Relaxed structures from a DFT study of atomic H adsorbed on bare θ-TaN(0001), ending in Ta

They can include metastable forms and reference structures, such as a clean host or a free molecule. Learned potentials proposed many of the starting structures, and made any amorphous part.

A slab (HN36Ta48), relaxed in rev-vdW-DF2 with the first 36 atoms held:
85
Lattice="10.1844 0 0 -5.0922 8.8199 0 0 0 26.0884" pbc="T T F"
Ta 0 0 5.017
Ta 5.092 0 5.017
Ta 2.546 1.47 5.017
Ta 7.638 1.47 5.017
Ta 0 2.94 5.017
Ta 5.092 2.94 5.017
Ta -2.546 4.41 5.017
Ta 2.546 4.41 5.017
Ta 0 5.88 5.017
Ta 5.092 5.88 5.017
Ta -2.546 7.35 5.017
Ta 2.546 7.35 5.017
N 3.394 0 6.462
N 8.487 0 6.462
N 0.849 1.47 6.462
N 5.941 1.47 6.462
N -1.698 2.94 6.462
N 3.395 2.94 6.462
N 0.849 4.41 6.462
N 5.941 4.41 6.462
N -1.698 5.88 6.462
N 3.394 5.88 6.462
N -4.243 7.35 6.462
N 0.849 7.35 6.462
Ta 0 0 7.907
Ta 5.092 0 7.907
Ta 2.546 1.47 7.907
Ta 7.638 1.47 7.907
Ta 0 2.94 7.907
Ta 5.092 2.94 7.907
Ta -2.546 4.41 7.907
Ta 2.546 4.41 7.907
Ta 0 5.88 7.907
Ta 5.092 5.88 7.907
Ta -2.546 7.35 7.907
Ta 2.546 7.35 7.907
N 8.486 0 9.354
N 0.848 1.47 9.354
N 5.94 1.469 9.354
N -1.698 2.94 9.354
N 3.394 2.939 9.354
N 0.849 4.409 9.354
N 5.941 4.41 9.355
N -1.698 5.879 9.355
N 3.395 5.88 9.354
N -4.243 7.349 9.355
N 0.848 7.35 9.354
N -1.698 8.819 9.354
Ta 0 -0.001 10.804
Ta 5.092 0 10.805
Ta 2.546 1.47 10.805
Ta 7.638 1.47 10.805
Ta 0 2.94 10.805
Ta 5.093 2.941 10.805
Ta -2.546 4.41 10.807
Ta 2.547 4.41 10.805
Ta -0.001 5.88 10.805
Ta 5.092 5.88 10.807
Ta -2.546 7.35 10.807
Ta 2.546 7.35 10.805
N 3.395 0 12.225
N 8.485 0.001 12.219
N 0.848 1.471 12.22
N 5.939 1.467 12.22
N 3.393 2.937 12.22
N 8.488 2.936 12.225
N 0.851 4.409 12.219
N 5.94 4.408 12.224
N -1.697 5.878 12.223
N 3.392 5.879 12.225
N 0.849 7.349 12.22
N 5.939 7.349 12.223
Ta 10.174 0.01 13.684
Ta 2.541 1.461 13.688
Ta 7.635 1.477 13.687
Ta -0.003 2.946 13.689
Ta 5.084 2.926 13.685
Ta -2.546 4.409 13.691
Ta 2.554 4.41 13.687
Ta 0.014 5.876 13.685
Ta 5.091 5.879 13.69
Ta -2.548 7.346 13.688
Ta 2.553 7.35 13.689
Ta -0.005 8.812 13.688
H 6.788 5.88 14.759

A slab (HN36Ta48), relaxed in vdW-DF2 with the first 36 atoms held:
85
Lattice="10.427 0 0 -5.2135 9.03 0 0 0 26.7098" pbc="T T F"
Ta 0 0 5.136
Ta 5.214 0 5.136
Ta 2.606 1.505 5.136
Ta 7.82 1.505 5.136
Ta 0 3.01 5.136
Ta 5.214 3.01 5.136
Ta -2.606 4.515 5.136
Ta 2.606 4.515 5.136
Ta 0 6.02 5.136
Ta 5.213 6.02 5.136
Ta -2.606 7.525 5.136
Ta 2.606 7.525 5.136
N 3.475 0 6.616
N 8.689 0 6.616
N 0.869 1.505 6.616
N 6.083 1.505 6.616
N -1.738 3.01 6.616
N 3.475 3.01 6.616
N 0.869 4.515 6.616
N 6.083 4.515 6.616
N -1.738 6.02 6.616
N 3.475 6.02 6.616
N -4.345 7.525 6.616
N 0.869 7.525 6.616
Ta 0 0 8.095
Ta 5.214 0 8.095
Ta 2.606 1.505 8.095
Ta 7.82 1.505 8.095
Ta 0 3.01 8.095
Ta 5.214 3.01 8.095
Ta -2.606 4.515 8.095
Ta 2.606 4.515 8.095
Ta 0 6.02 8.095
Ta 5.213 6.02 8.095
Ta -2.606 7.525 8.095
Ta 2.606 7.525 8.095
N 8.688 -0.001 9.576
N 0.869 1.505 9.576
N 6.082 1.504 9.576
N -1.739 3.01 9.576
N 3.475 3.009 9.576
N 0.869 4.514 9.576
N 6.082 4.515 9.577
N -1.739 6.019 9.577
N 3.476 6.019 9.576
N -4.345 7.524 9.577
N 0.869 7.525 9.576
N -1.739 9.029 9.576
Ta 0 -0.001 11.063
Ta 5.213 0 11.064
Ta 2.606 1.505 11.064
Ta 7.82 1.505 11.063
Ta 0 3.01 11.064
Ta 5.214 3.011 11.063
Ta -2.607 4.515 11.065
Ta 2.607 4.515 11.063
Ta -0.001 6.02 11.063
Ta 5.214 6.02 11.065
Ta -2.607 7.525 11.064
Ta 2.607 7.525 11.064
N 8.688 0 12.502
N 0.868 1.505 12.502
N 6.081 1.503 12.502
N 3.474 3.008 12.502
N 8.689 3.008 12.509
N 0.87 4.514 12.502
N 6.082 4.514 12.507
N -1.739 6.018 12.506
N 3.474 6.019 12.509
N 0.869 7.524 12.502
N 6.081 7.523 12.506
N -1.739 9.028 12.509
Ta 10.416 0.01 14.018
Ta 2.602 1.496 14.022
Ta 7.816 1.51 14.021
Ta -0.004 3.015 14.023
Ta 5.205 2.995 14.019
Ta 2.614 4.514 14.021
Ta 7.825 4.504 14.023
Ta 0.015 6.015 14.018
Ta 5.202 6.019 14.022
Ta -2.603 7.53 14.02
Ta 2.614 7.524 14.023
Ta -0.005 9.021 14.022
H 6.95 6.019 15.054

A slab (HN36Ta48), relaxed in RPBE with the first 36 atoms held:
85
Lattice="10.2676 0 0 -5.1338 8.892 0 0 0 26.3016" pbc="T T F"
Ta 0 0 5.058
Ta 5.134 0 5.058
Ta 2.566 1.482 5.058
Ta 7.7 1.482 5.058
Ta 0 2.964 5.058
Ta 5.134 2.964 5.058
Ta -2.566 4.446 5.058
Ta 2.566 4.446 5.058
Ta 0 5.928 5.058
Ta 5.134 5.928 5.058
Ta -2.566 7.41 5.058
Ta 2.566 7.41 5.058
N 3.422 0 6.515
N 8.556 0 6.515
N 0.856 1.482 6.515
N 5.99 1.482 6.515
N -1.712 2.964 6.515
N 3.422 2.964 6.515
N 0.856 4.446 6.515
N 5.99 4.446 6.515
N -1.712 5.928 6.515
N 3.422 5.928 6.515
N -4.278 7.41 6.515
N 0.856 7.41 6.515
Ta 0 0 7.971
Ta 5.134 0 7.971
Ta 2.566 1.482 7.971
Ta 7.7 1.482 7.971
Ta 0 2.964 7.971
Ta 5.134 2.964 7.971
Ta -2.566 4.446 7.971
Ta 2.566 4.446 7.971
Ta 0 5.928 7.971
Ta 5.134 5.928 7.971
Ta -2.566 7.41 7.971
Ta 2.566 7.41 7.971
N 8.555 -0.001 9.431
N 0.855 1.482 9.431
N 5.989 1.481 9.431
N -1.712 2.964 9.43
N 3.422 2.963 9.431
N 0.856 4.445 9.431
N 5.989 4.446 9.431
N -1.712 5.927 9.431
N 3.423 5.927 9.43
N -4.278 7.409 9.431
N 0.855 7.409 9.431
N -1.712 8.891 9.43
Ta 0 -0.001 10.893
Ta 5.134 0 10.894
Ta 2.567 1.482 10.894
Ta 7.7 1.482 10.893
Ta 0 2.964 10.894
Ta 5.134 2.965 10.893
Ta -2.567 4.446 10.895
Ta 2.567 4.446 10.893
Ta -0.001 5.928 10.893
Ta 5.134 5.928 10.895
Ta -2.567 7.41 10.895
Ta 2.567 7.41 10.894
N 3.423 0 12.323
N 8.554 0.001 12.317
N 0.854 1.482 12.318
N 5.987 1.479 12.318
N 3.421 2.961 12.318
N 8.557 2.96 12.323
N 0.858 4.445 12.317
N 5.988 4.444 12.322
N -1.711 5.926 12.321
N 3.419 5.927 12.323
N 0.856 7.409 12.318
N 5.988 7.409 12.321
Ta 10.257 0.011 13.795
Ta 2.561 1.472 13.799
Ta 7.696 1.488 13.798
Ta 5.125 2.949 13.796
Ta -0.004 2.97 13.8
Ta 2.575 4.445 13.798
Ta 7.7 4.445 13.801
Ta 0.015 5.924 13.796
Ta 5.134 5.927 13.8
Ta -2.569 7.406 13.798
Ta 2.575 7.41 13.8
Ta -0.006 8.883 13.799
H 6.843 5.927 14.87
